Relaxed surfaces of TaCuAu2Te4 (P31)

Miller indices refer to the conventional cell with roughly a = 8.7 Å, c = 10.7 Å. A slab's termination, or an adsorbate's site, needn't be the most stable one. Unless it was free, the lattice is the bulk crystal's, which may come from another functional.

A (10-11) slab (24 Au, 12 Cu, 12 Ta and 48 Te atoms), relaxed in r2SCAN with the first 30 atoms held:
96
Lattice="8.7252 0 0 0 26.1809 0 0 0 27.272" pbc="T T F"
Te 2.782 12.265 11.979
Te 7.31 12.45 12.001
Te 7.145 25.355 11.979
Te 2.947 25.541 12.001
Te 7.148 3.64 12.119
Te 7.309 8.02 12.131
Te 2.786 16.73 12.119
Te 2.947 21.111 12.131
Te 3.015 3.683 12.191
Te 2.992 7.964 12.175
Te 7.378 16.774 12.191
Te 7.355 21.055 12.175
Au 7.244 1.344 13.62
Cu 2.991 5.833 13.628
Au 2.882 14.434 13.62
Cu 7.354 18.923 13.628
Au 7.185 10.289 13.652
Au 2.823 23.379 13.652
Te 0.816 5.758 15.012
Te 5.178 18.848 15.012
Te 5.087 5.971 15.128
Te 0.725 19.061 15.128
Te 0.764 1.268 15.19
Te 5.049 1.478 15.212
Te 0.73 10.244 15.158
Te 5.127 14.359 15.19
Te 0.686 14.569 15.212
Te 5.092 23.334 15.158
Te 4.985 10.227 15.279
Te 0.623 23.318 15.279
Au 2.97 5.676 7.834
Au 2.749 14.659 7.839
Cu 2.982 23.307 7.916
Te 0.53 1.526 8.842
Te 5.26 10.121 8.792
Te 0.674 10.337 8.925
Te 0.682 18.71 8.947
Te 5.243 18.931 8.888
Te 0.733 23.204 8.884
Te 5.049 1.489 9.048
Te 0.647 5.858 9.03
Te 5.125 14.607 8.959
Te 5.171 23.423 9.018
Te 5.27 5.621 9.089
Te 0.493 14.579 9.188
Au 5.035 12.286 10.41
Au 0.713 25.496 10.404
Ta 7.218 1.454 10.538
Au 5.138 7.984 10.466
Au 0.822 8.158 10.545
Ta 7.285 10.198 10.51
Cu 0.682 12.36 10.499
Ta 7.31 18.902 10.548
Au 0.808 20.946 10.481
Au 5.151 21.103 10.523
Cu 5.037 25.552 10.502
Cu 5.055 3.538 10.612
Au 0.746 3.605 10.604
Ta 2.942 5.812 10.599
Ta 2.875 14.544 10.591
Cu 0.696 16.745 10.604
Au 5.074 16.83 10.614
Ta 2.912 23.286 10.573
Au 0.764 7.97 16.649
Au 4.997 21.032 16.641
Ta 7.282 1.455 16.686
Au 0.878 3.544 16.677
Ta 2.918 5.846 16.706
Cu 4.995 8.053 16.679
Ta 7.25 10.186 16.679
Ta 2.921 14.534 16.746
Au 5.105 16.673 16.675
Au 0.85 16.859 16.739
Ta 7.281 18.917 16.658
Cu 0.741 21.139 16.681
Ta 2.884 23.272 16.734
Au 5.086 3.729 16.755
Cu 5.005 12.324 16.789
Cu 0.746 25.425 16.797
Au 0.751 12.374 16.865
Au 4.998 25.498 16.866
Te 7.147 7.821 18.114
Te 7.322 21.267 18.129
Te 2.786 21.114 18.247
Te 7.358 3.684 18.299
Te 2.973 7.971 18.269
Te 7.126 12.457 18.279
Te 7.322 16.645 18.285
Te 7.354 25.423 18.309
Te 2.943 3.823 18.421
Te 3.002 12.469 18.394
Te 2.988 16.618 18.386
Te 2.758 25.318 18.404
Cu 7.369 1.466 19.341
Au 7.107 10.095 19.43
Au 7.313 18.997 19.429

A (10-11) slab (12 Au, 6 Cu, 6 Ta and 24 Te atoms), relaxed in r2SCAN with the first 24 atoms held:
48
Lattice="8.7252 0 0 4.3626 13.0904 0 0 0 25.8804" pbc="T T F"
Te 2.782 3.536 10.588
Te 7.31 3.722 10.61
Te 2.786 8.002 10.728
Te 11.672 12.382 10.739
Te 7.378 8.045 10.799
Te 7.355 12.326 10.783
Au 2.882 5.706 12.229
Cu 7.354 10.194 12.236
Au 7.185 1.56 12.26
Te 5.178 10.119 13.62
Te 9.45 10.332 13.737
Te 0.73 1.515 13.766
Te 5.127 5.63 13.798
Te 9.411 5.84 13.821
Te 4.985 1.498 13.888
Au 5.053 12.315 15.224
Ta 7.251 1.455 15.328
Ta 2.923 5.812 15.337
Au 5.153 7.925 15.262
Au 9.532 8.112 15.336
Ta 7.277 10.196 15.308
Cu 9.403 12.411 15.273
Cu 5.056 3.601 15.39
Au 9.459 3.663 15.458
Te 5.28 1.399 7.424
Te 4.878 5.879 7.47
Te 5.257 10.199 7.522
Te 0.666 1.6 7.567
Te 9.393 9.992 7.584
Te 9.427 5.851 7.677
Au 5.053 3.62 8.973
Au 9.513 12.298 9.038
Ta 7.287 1.469 9.141
Cu 9.407 3.682 9.096
Au 5.167 12.427 9.094
Ta 2.857 5.817 9.163
Au 5.091 8.022 9.161
Cu 9.423 7.963 9.193
Ta 7.309 10.171 9.176
Te 11.498 12.17 16.77
Te 7.321 12.551 16.791
Te 7.135 3.738 16.931
Te 7.321 7.917 16.948
Te 3.015 3.589 16.987
Te 2.998 8.058 16.979
Cu 3.022 5.826 17.989
Au 7.089 1.367 18.082
Au 7.328 10.275 18.094

A (20-21) slab (18 Au, 9 Cu, 9 Ta and 36 Te atoms), relaxed in r2SCAN with the first 32 atoms held:
72
Lattice="8.7252 0 0 4.3626 22.6748 0 0 0 27.9903" pbc="T T F"
Cu 2.991 9.25 12.202
Au 5.153 20.486 12.169
Au 9.532 20.686 12.189
Te 7.145 2.394 12.427
Te 2.947 2.579 12.398
Te 9.455 13.911 12.474
Te 4.985 13.928 12.595
Ta 11.648 18.473 12.815
Au 7.244 4.928 13.416
Cu 5.056 16.36 13.469
Au 9.459 16.438 13.517
Te 9.541 9.554 13.554
Te 5.087 9.791 13.608
Te 7.309 21.026 13.728
Te 11.717 20.984 13.786
Ta 7.251 14.278 13.993
Au 9.416 12.104 14.5
Cu 5.041 12.209 14.521
Au 2.823 0.948 14.574
Te 9.49 5.283 14.947
Te 5.049 5.491 14.911
Te 7.148 16.808 14.909
Te 11.74 16.869 14.966
Ta 2.915 10.087 15.157
Au 9.516 7.889 15.731
Au 5.169 8.09 15.752
Cu 11.716 19.328 15.764
Te 5.092 1.314 16.036
Te 7.145 12.473 15.99
Te 2.947 12.657 15.96
Te 0.623 1.332 16.157
Ta 7.285 5.877 16.378
Te 9.619 8.075 7.702
Au 7.1 3.538 7.8
Te 5.094 7.909 7.869
Te 0.766 3.859 8.843
Te 7.299 12.021 8.904
Au 9.342 10.37 9.045
Te 4.85 3.931 9.105
Au 5.33 10.285 9.065
Cu 7.347 21.988 9.057
Ta 2.958 8.448 9.326
Cu 5.056 6.38 9.936
Au 9.462 6.427 9.856
Te 5.095 22.155 10.004
Te 9.537 22.414 10.072
Te 2.977 10.963 10.285
Ta 7.245 4.234 10.464
Au 0.688 2.072 10.895
Cu 5.043 2.16 10.958
Au 7.181 13.238 11.223
Te 7.191 6.738 11.345
Te 5.029 17.866 11.35
Te 9.541 18.065 11.283
Te 2.988 6.763 11.451
Ta 2.912 0.01 11.628
Au 7.123 14.962 16.747
Cu 9.363 3.761 17.037
Au 5.123 3.831 17.097
Te 9.552 19.542 17.225
Te 5.155 19.803 17.163
Te 2.947 8.589 17.317
Te 7.354 8.318 17.363
Ta 2.889 1.686 17.513
Au 9.48 22.184 18.086
Cu 5.054 22.268 18.071
Te 2.766 4.31 18.413
Te 7.368 4.346 18.545
Ta 11.703 20.316 18.469
Te 7.173 22.473 19.547
Te 11.744 22.627 19.667
Au 2.759 2.361 20.173

A (10-10) slab (12 Au, 6 Cu, 6 Ta and 24 Te atoms), relaxed in r2SCAN with the first 16 atoms held:
48
Lattice="8.7252 0 0 0 10.6894 0 0 0 28.864" pbc="T T F"
Te 0.816 2.527 12.446
Te 5.087 2.768 12.419
Au 0.69 5.245 12.489
Cu 5.041 5.352 12.473
Te 2.947 6.254 13.681
Ta 2.915 3.563 13.78
Te 7.145 6.09 13.77
Au 7.244 8.809 13.858
Au 5.169 1.878 15.006
Au 0.79 1.682 15.053
Te 5.049 9.837 15.08
Te 0.764 9.653 15.183
Ta 7.285 0 16.334
Te 2.947 2.711 16.344
Au 2.823 5.442 16.276
Te 7.355 2.691 16.412
Te 7.269 3.219 7.167
Te 0.86 9.911 7.479
Te 5.035 9.704 7.635
Au 5.311 1.658 7.945
Au 0.634 1.854 7.977
Ta 2.953 0.052 8.874
Te 3.013 2.735 8.949
Au 7.112 5.082 9.006
Te 0.655 6.212 9.939
Au 0.744 8.976 10
Te 4.977 6.309 10.089
Cu 5.047 8.934 10.085
Cu 2.993 1.743 11.314
Ta 7.234 7.113 11.278
Te 7.181 9.788 11.284
Te 2.997 9.833 11.417
Te 0.634 6.341 17.64
Te 5.095 6.264 17.557
Cu 0.686 8.923 17.651
Au 5.093 8.991 17.67
Cu 7.341 1.804 18.832
Ta 2.894 7.117 18.819
Te 2.778 9.907 18.8
Te 7.372 9.898 18.901
Te 0.799 2.715 19.988
Cu 0.684 5.351 20.031
Au 5.118 5.27 20.098
Te 5.181 2.482 20.167
Ta 7.345 3.638 21.041
Au 2.769 8.647 21.104
Te 2.802 6.024 21.367
Te 7.386 6.212 21.449

A (10-10) slab (12 Au, 6 Cu, 6 Ta and 24 Te atoms), relaxed in r2SCAN with the first 16 atoms held:
48
Lattice="8.7252 0 0 0 10.6894 0 0 0 28.864" pbc="T T F"
Te 0.816 2.527 12.446
Te 5.087 2.768 12.419
Au 0.69 5.245 12.489
Cu 5.041 5.352 12.473
Te 2.947 6.254 13.681
Ta 2.915 3.563 13.78
Te 7.145 6.09 13.77
Au 7.244 8.809 13.858
Au 5.169 1.878 15.006
Au 0.79 1.682 15.053
Te 5.049 9.837 15.08
Te 0.764 9.653 15.183
Ta 7.285 0 16.334
Te 2.947 2.711 16.344
Au 2.823 5.442 16.276
Te 7.355 2.691 16.412
Te 7.313 3.23 7.25
Te 0.91 9.812 7.464
Te 5.082 9.705 7.648
Au 0.625 1.735 7.951
Au 5.353 1.65 7.99
Ta 2.97 0.023 8.859
Te 2.991 2.715 8.906
Au 7.098 5.131 9.038
Te 0.666 6.208 9.942
Au 0.753 8.959 10.035
Te 4.963 6.338 10.101
Cu 5.07 8.946 10.106
Cu 2.992 1.753 11.291
Ta 7.241 7.129 11.282
Te 7.193 9.809 11.292
Te 3.008 9.841 11.414
Te 0.63 6.341 17.637
Te 5.093 6.271 17.553
Cu 0.685 8.924 17.653
Au 5.09 8.999 17.676
Cu 7.339 1.804 18.832
Ta 2.89 7.116 18.817
Te 2.773 9.908 18.803
Te 7.372 9.899 18.903
Te 0.793 2.714 19.99
Cu 0.682 5.348 20.027
Au 5.118 5.281 20.097
Te 5.179 2.493 20.153
Ta 7.341 3.638 21.049
Au 2.765 8.639 21.103
Te 2.798 6.018 21.365
Te 7.387 6.214 21.444

A (10-12) slab (18 Au, 9 Cu, 9 Ta and 36 Te atoms), relaxed in r2SCAN with the first 31 atoms held:
72
Lattice="8.7252 0 0 0 18.5108 0 0 0 28.7113" pbc="T T F"
Te 0.764 14.73 11.813
Cu 2.991 1.044 11.862
Ta 2.888 10.284 11.864
Te 5.049 14.921 11.904
Te 2.782 7.657 12.452
Te 7.31 7.825 12.534
Cu 0.693 12.287 12.638
Au 5.096 12.323 12.722
Te 0.816 0.512 13.142
Te 5.087 0.673 13.323
Ta 7.285 14.39 13.324
Au 7.185 5.237 13.37
Au 0.79 16.406 13.958
Te 2.786 11.821 14.073
Au 5.169 16.558 14.091
Te 7.378 11.838 14.155
Au 2.882 9.156 14.722
Ta 2.915 0.022 14.758
Te 0.73 4.692 14.775
Te 4.985 4.636 14.884
Au 0.69 2.047 15.386
Cu 5.041 2.121 15.464
Te 2.947 15.947 15.543
Te 7.355 15.88 15.566
Ta 7.251 4.115 16.227
Te 5.127 8.561 16.177
Cu 7.354 13.386 16.225
Te 0.686 8.752 16.268
Te 7.145 1.488 16.815
Te 2.947 1.656 16.898
Cu 5.056 6.118 17.001
Te 0.9 2.525 7.434
Te 5.085 2.318 7.464
Cu 7.341 7.083 7.946
Te 7.171 17.189 8.468
Au 0.604 0.183 8.695
Cu 5.169 0.169 8.753
Te 5.1 6.593 8.807
Ta 2.962 1.991 9.015
Te 0.811 6.776 8.994
Au 2.77 11.308 9.315
Au 5.173 3.951 9.625
Au 0.814 4.092 9.648
Te 2.991 17.942 9.849
Ta 7.284 6.135 10.435
Te 5.15 10.888 10.358
Te 0.503 10.782 10.55
Au 7.274 15.707 10.616
Au 5.053 8.234 10.994
Cu 0.677 8.269 11.095
Te 7.345 3.578 11.186
Te 2.985 3.553 11.26
Au 0.768 6.13 17.087
Te 5.113 12.792 17.391
Au 3.258 17.604 17.615
Ta 2.918 8.201 17.686
Te 0.739 13.032 17.721
Au 5.127 10.178 18.407
Te 3.027 5.701 18.549
Te 7.152 5.78 18.461
Au 0.772 10.378 18.526
Au 7.116 3.188 18.83
Ta 7.202 12.26 19.052
Ta 2.534 15.371 19.287
Te 0.424 16.883 19.329
Au 5.265 14.555 19.39
Te 2.957 9.589 19.933
Te 4.519 17.071 19.917
Te 7.294 9.807 20.011
Cu 0.235 14.335 19.97
Te 6.968 13.621 21.285
Te 2.416 13.877 21.374
